Relaxed surfaces of Cu2Al2SeS3 (C2)

Miller indices refer to the conventional cell with roughly a = 11.9 Å, b = 5.3 Å, c = 5.3 Å, beta = 116.8°. A slab's termination, or an adsorbate's site, needn't be the most stable one. Unless it was free, the lattice is the bulk crystal's, which may come from another functional.

A (20-1) slab (6 Al, 6 Cu, 9 S and 3 Se atoms), relaxed in r2SCAN+rVV10 with the first 8 atoms held:
24
Lattice="5.3445 0 0 2.6722 5.9188 0 0 0 27.897" pbc="T T F"
S 6.702 5.868 11.854
Al 5.393 4.118 12.457
S 1.319 2.332 13.014
Al 5.393 0.545 13.57
S 4.03 4.714 14.173
Cu 2.612 3.02 14.769
Se 4.006 1.136 15.406
Cu 5.285 5.171 16.043
S 4.027 2.308 7.112
S 6.697 4.675 8.043
Al 3.123 0.743 8.294
Al 5.381 2.987 8.71
S 1.268 1.174 9.452
Cu 2.475 5.369 9.893
Se 4.016 3.569 10.606
Cu 2.636 1.669 11.212
S 6.712 3.488 16.651
Al 5.399 1.746 17.229
S 3.951 5.83 17.787
Al 2.614 4.096 18.484
S 3.924 2.239 18.901
Cu 2.971 0.113 19.202
Cu 5.412 3.418 19.892
Se 7.065 4.755 20.57

A (30-1) slab (12 Al, 12 Cu, 18 S and 6 Se atoms), relaxed in r2SCAN+rVV10:
48
Lattice="5.3445 0 0 0 15.0117 0 0 0 23.6549" pbc="T T F"
Se 4.086 5.596 6.847
S 4.065 9.35 6.754
S 3.911 13.081 6.909
S 4.004 1.728 7.196
Cu 3.016 7.57 7.623
Al 3.162 11.087 7.604
Cu 3.025 3.704 7.694
Al 3.107 14.87 7.943
Al 5.236 5.622 8.849
Cu 4.935 9.233 8.836
Cu 5.092 13.162 8.88
Al 0.007 1.949 8.98
S 1.261 3.779 9.046
S 1.232 7.496 8.994
Se 1.258 11.189 8.999
S 1.176 14.962 9.024
S 4.003 5.627 10.816
Al 2.643 7.426 10.757
Cu 2.583 14.876 10.817
Se 3.968 1.833 10.919
Cu 2.572 3.841 10.915
S 3.935 9.327 10.905
S 3.929 13.003 10.88
Al 2.609 11.147 10.959
Cu 5.244 5.407 12.739
Se 1.296 7.415 12.736
Al 5.281 13.113 12.696
S 1.263 14.933 12.75
S 1.331 3.62 12.839
Cu 5.255 9.383 12.838
S 1.257 11.256 12.775
Al 5.315 1.822 12.898
S 3.934 5.469 14.609
S 3.848 9.297 14.631
S 3.905 1.752 14.66
Al 2.68 7.299 14.675
Se 3.931 13.07 14.656
Cu 2.263 0.014 14.819
Al 2.563 3.626 14.806
Cu 2.42 11.097 14.775
Al 0.435 9.389 15.712
Cu 0.344 1.678 16.031
Cu 0.353 5.543 15.961
Al 0.49 13.172 16.051
S 1.332 7.52 16.458
S 1.239 11.178 16.745
Se 1.414 3.652 16.808
S 1.393 14.909 16.9

A (110) slab (6 Al, 6 Cu, 9 S and 3 Se atoms), relaxed in r2SCAN+rVV10 with the first 8 atoms held:
24
Lattice="5.3486 0 0 2.6463 5.9304 0 0 0 27.8398" pbc="T T F"
Se 2.646 2.921 11.841
Al 4.024 1.092 12.471
S 5.349 5.276 13.056
Al 6.617 3.501 13.686
S 5.321 1.724 14.213
Cu 3.881 5.821 14.737
S 2.59 4.068 15.439
Cu 4.058 2.391 15.999
Se 2.635 5.351 7.013
S 2.658 1.729 8.17
Al 3.594 3.712 8.279
Al 3.997 0.052 8.823
S 5.398 4.15 9.492
Cu 1.295 2.273 9.917
S 5.281 0.564 10.655
Cu 4.042 4.81 11.196
Se 2.637 0.516 16.616
Al 6.682 4.637 17.24
S 5.389 2.858 17.812
Al 1.346 1.115 18.554
S 2.722 5.165 18.973
Cu 3.675 3.028 19.216
Cu 3.881 0.418 19.882
S 2.325 1.749 20.442

A (001) slab (6 Al, 6 Cu, 9 S and 3 Se atoms), relaxed in r2SCAN+rVV10 with the first 8 atoms held:
24
Lattice="5.3445 0 0 2.6722 5.9441 0 0 0 27.6898" pbc="T T F"
S 1.357 1.3 11.834
Al 2.72 3.035 12.373
Se 6.679 4.863 12.986
Al 5.393 0.747 13.6
S 4.03 2.482 14.139
Cu 5.285 4.258 14.88
S 1.319 0.135 15.368
Cu 2.612 1.956 15.856
S 4.039 4.806 7.135
Se 1.265 2.487 7.98
Al 2.301 0.436 8.273
Al 2.709 4.178 8.774
S 4.126 0.056 9.467
Cu 5.428 1.884 10.003
S 3.981 3.604 10.59
Cu 5.263 5.451 11.053
S 6.691 3.723 16.595
Al 2.708 5.448 17.123
Se 4.047 1.379 17.75
Al 5.491 3.175 18.471
S 4.117 4.988 18.862
Cu 2.263 1.166 19.268
Cu 2.605 3.817 19.828
S 6.351 2.566 20.428

A (20-1) slab (10 Al, 10 Cu, 15 S and 5 Se atoms), relaxed in r2SCAN+rVV10 with the first 16 atoms held:
40
Lattice="5.3445 0 0 2.6722 5.9188 0 0 0 37.4655" pbc="T T F"
S 4.03 4.714 14.173
Cu 2.612 3.02 14.769
Se 4.006 1.136 15.406
Cu 5.285 5.171 16.043
S 6.702 3.477 16.639
Al 5.393 1.727 17.241
S 3.991 5.859 17.798
Al 2.72 4.073 18.355
S 4.03 2.323 18.957
Cu 2.612 0.628 19.553
Se 6.679 4.663 20.19
Cu 5.285 2.78 20.827
S 1.357 1.085 21.423
Al 2.72 5.254 22.025
S 3.991 3.468 22.582
Al 2.72 1.681 23.139
S 4.02 2.308 7.108
S 6.692 4.673 8.045
Al 3.117 0.742 8.291
Al 5.376 2.984 8.707
S 1.261 1.169 9.446
Cu 2.466 5.367 9.899
Se 4.009 3.567 10.6
Cu 2.636 1.661 11.201
S 6.694 5.863 11.863
Al 5.379 4.112 12.453
S 1.328 2.335 13.001
Al 5.401 0.55 13.569
S 6.701 5.851 23.743
Cu 5.275 4.161 24.348
Se 1.327 2.269 24.964
Cu 5.272 0.394 25.628
S 4.026 4.625 26.221
Al 2.71 2.883 26.794
S 3.932 1.049 27.359
Al 5.272 5.23 28.056
S 6.582 3.373 28.469
Cu 5.63 1.246 28.771
Cu 2.726 4.552 29.459
Se 4.377 5.888 30.14
